Relaxed surfaces of CoGeOBa (P4/nmm)

Miller indices refer to the conventional cell with roughly a = 4.0 Å, c = 8.6 Å. A slab's termination, or an adsorbate's site, needn't be the most stable one. Unless it was free, the lattice is the bulk crystal's, which may come from another functional.

A (001) slab with Ba2Co8Ge4 beyond the crystal's formula (6 Ba, 12 Co, 8 Ge and 4 O atoms, net moment 0.2 μB), relaxed in r2SCAN+rVV10:
30
Lattice="3.9616 0 0 0 7.9165 0 0 0 33.4241" pbc="T T F"
Co 2.971 1.308 8.349
Ge 0.99 2.65 8.369
Co 0.99 5.138 8.683
Co 0.99 0.512 9.444
Co 2.971 6.96 9.425
Ge 0.99 6.426 10.659
Ba 2.971 3.478 10.778
Ba 0.99 0.866 13.517
O 2.971 2.962 13.454
Ba 0.99 5.048 13.828
O 2.971 6.979 13.767
Ge 2.971 2.919 15.426
Ge 2.971 6.986 15.628
Co 0.99 2.907 16.641
Co 2.971 4.908 16.647
Co 2.971 1.044 16.783
Co 0.99 6.959 16.778
Ge 0.99 4.881 17.796
Ge 0.99 1.031 17.999
Ba 2.971 6.819 19.596
O 0.99 4.888 19.657
Ba 2.971 3.084 19.907
O 0.99 0.988 19.97
Ba 0.99 0.472 22.646
Ge 2.971 5.441 22.766
Co 2.971 3.438 23.98
Co 0.99 4.906 23.999
Co 2.971 6.729 24.741
Ge 2.971 1.3 25.055
Co 0.99 2.642 25.075

A (001) slab with Ba4 beyond the crystal's formula (8 Ba, 4 Co, 4 Ge and 4 O atoms), relaxed in r2SCAN+rVV10:
20
Lattice="3.9616 0 0 0 7.9165 0 0 0 27.4833" pbc="T T F"
Ba 2.971 2.967 7.727
Ba 2.971 6.925 7.727
O 0.99 0.979 8.145
O 0.99 4.937 8.145
Ba 0.99 0.987 10.828
Ba 0.99 4.945 10.828
Ge 2.971 2.965 12.548
Ge 2.971 6.924 12.548
Co 2.971 0.986 13.743
Co 0.99 2.964 13.741
Co 2.971 4.945 13.743
Co 0.99 6.922 13.741
Ge 0.99 0.985 14.935
Ge 0.99 4.943 14.935
Ba 2.971 2.963 16.656
Ba 2.971 6.922 16.656
O 2.971 2.972 19.339
O 2.971 6.93 19.339
Ba 0.99 0.984 19.756
Ba 0.99 4.942 19.756

A (001) slab (8 Ba, 8 Co, 8 Ge and 8 O atoms), relaxed in r2SCAN+rVV10:
32
Lattice="3.9616 0 0 0 7.9165 0 0 0 30.8641" pbc="T T F"
O 2.971 2.961 7.94
O 2.971 6.919 7.94
Ba 0.99 0.982 8.068
Ba 0.99 4.94 8.068
Ge 2.971 2.96 9.854
Ge 2.971 6.919 9.854
Co 2.971 0.981 11.026
Co 0.99 2.964 11.025
Co 2.971 4.939 11.026
Co 0.99 6.922 11.025
Ge 0.99 0.984 12.199
Ge 0.99 4.943 12.199
Ba 2.971 2.963 13.996
Ba 2.971 6.921 13.996
O 0.99 0.984 14.153
O 0.99 4.942 14.153
O 2.971 2.962 16.711
O 2.971 6.921 16.711
Ba 0.99 0.983 16.868
Ba 0.99 4.941 16.868
Ge 2.971 2.962 18.665
Ge 2.971 6.92 18.665
Co 2.971 0.982 19.839
Co 0.99 2.965 19.838
Co 2.971 4.941 19.839
Co 0.99 6.923 19.838
Ge 0.99 0.986 21.01
Ge 0.99 4.944 21.01
Ba 2.971 2.965 22.796
Ba 2.971 6.923 22.796
O 0.99 0.985 22.924
O 0.99 4.943 22.924

A (001) slab with Co16Ge8 beyond the crystal's formula (8 Ba, 24 Co, 16 Ge and 8 O atoms, net moment 0.1 μB), relaxed in r2SCAN+rVV10:
56
Lattice="3.9616 0 0 0 15.833 0 0 0 33.4241" pbc="T T F"
Co 0.99 1.865 10.117
Ge 0.99 4.447 10.097
Ge 2.971 0.555 10.181
Co 2.971 5.879 10.249
Co 2.971 3.167 10.287
Co 0.99 7.012 10.259
Ge 2.971 8.431 10.287
Co 0.99 12.238 10.334
Co 0.99 14.948 10.256
Co 0.99 9.756 10.411
Ge 2.971 13.526 10.429
Co 2.971 10.869 11.332
Ba 0.991 1.027 13.432
Ba 0.99 8.799 13.431
O 2.971 10.911 13.393
Ba 0.99 4.893 13.472
Ba 0.99 12.981 13.475
O 2.971 6.81 13.698
O 2.971 2.916 13.828
O 2.971 14.971 13.809
Ge 2.971 10.888 15.32
Ge 2.971 6.89 15.528
Ge 2.971 14.919 15.641
Ge 2.971 2.91 15.664
Co 0.99 10.879 16.495
Co 2.971 8.935 16.574
Co 2.971 12.827 16.606
Co 2.971 4.943 16.747
Co 0.99 6.923 16.677
Co 0.99 14.873 16.818
Co 2.971 0.987 16.929
Co 0.99 2.932 16.851
Ge 0.99 8.957 17.761
Ge 0.99 12.78 17.783
Ge 0.99 4.977 17.896
Ge 0.99 0.979 18.104
O 0.99 8.95 19.596
O 0.99 12.729 19.615
O 0.99 5.056 19.726
Ba 2.971 14.719 19.949
O 0.99 0.956 20.031
Ba 2.971 3.068 19.993
Ba 2.971 6.974 19.952
Ba 2.971 10.84 19.992
Co 0.991 0.998 22.092
Co 2.972 2.111 23.013
Ge 0.991 14.174 22.995
Ge 0.991 3.436 23.137
Co 0.991 8.7 23.137
Co 2.972 15.461 23.09
Co 2.971 4.855 23.165
Co 0.99 5.987 23.175
Ge 0.991 11.311 23.243
Co 2.972 12.752 23.168
Ge 2.971 7.42 23.327
Co 2.972 10.002 23.307

A (001) slab with Co8Ge4 beyond the crystal's formula (4 Ba, 12 Co, 8 Ge and 4 O atoms, net moment 0.5 μB), relaxed in r2SCAN+rVV10:
28
Lattice="3.9616 0 0 0 7.9165 0 0 0 33.4241" pbc="T T F"
Ge 0.987 3.067 10.243
Co 2.967 4.471 10.289
Ge 0.987 5.897 10.327
Co 0.986 0.412 10.426
Co 2.967 1.805 10.497
Co 2.967 7.098 11.044
Ba 0.992 0.993 13.512
Ba 0.989 4.926 13.542
O 2.969 6.908 13.609
O 2.973 2.981 13.736
Ge 2.971 6.906 15.493
Ge 2.972 2.981 15.573
Co 2.971 0.969 16.683
Co 0.991 2.981 16.741
Co 2.971 4.961 16.743
Co 0.99 6.905 16.681
Ge 0.99 0.969 17.851
Ge 0.991 4.96 17.931
O 0.989 0.969 19.688
O 0.992 4.959 19.815
Ba 2.97 2.958 19.912
Ba 2.972 6.941 19.882
Co 0.994 4.768 22.38
Co 0.994 2.145 22.927
Co 2.975 3.539 22.998
Ge 2.975 5.969 23.097
Co 0.994 7.395 23.135
Ge 2.975 0.883 23.182
